Relaxed crystal structures

LiCaAg (Pnma), relaxed in r2SCAN:
{"group": "Pnma", "cell": {"a": 7.532, "b": 4.396, "c": 8.593}, "sites": [["Ca", "4c", 0.0287, 0.25, 0.1839], ["Li", "4c", 0.1391, 0.25, 0.5639], ["Ag", "4c", 0.2682, 0.25, 0.8831]]}

LiCaCd (Pnma), relaxed in PBEsol:
{"group": "Pnma", "cell": {"a": 7.635, "b": 4.832, "c": 8.07}, "sites": [["Ca", "4c", -0.0027, 0.25, 0.1945], ["Li", "4c", 0.1759, 0.25, 0.5846], ["Cd", "4c", 0.3038, 0.25, 0.9107]]}
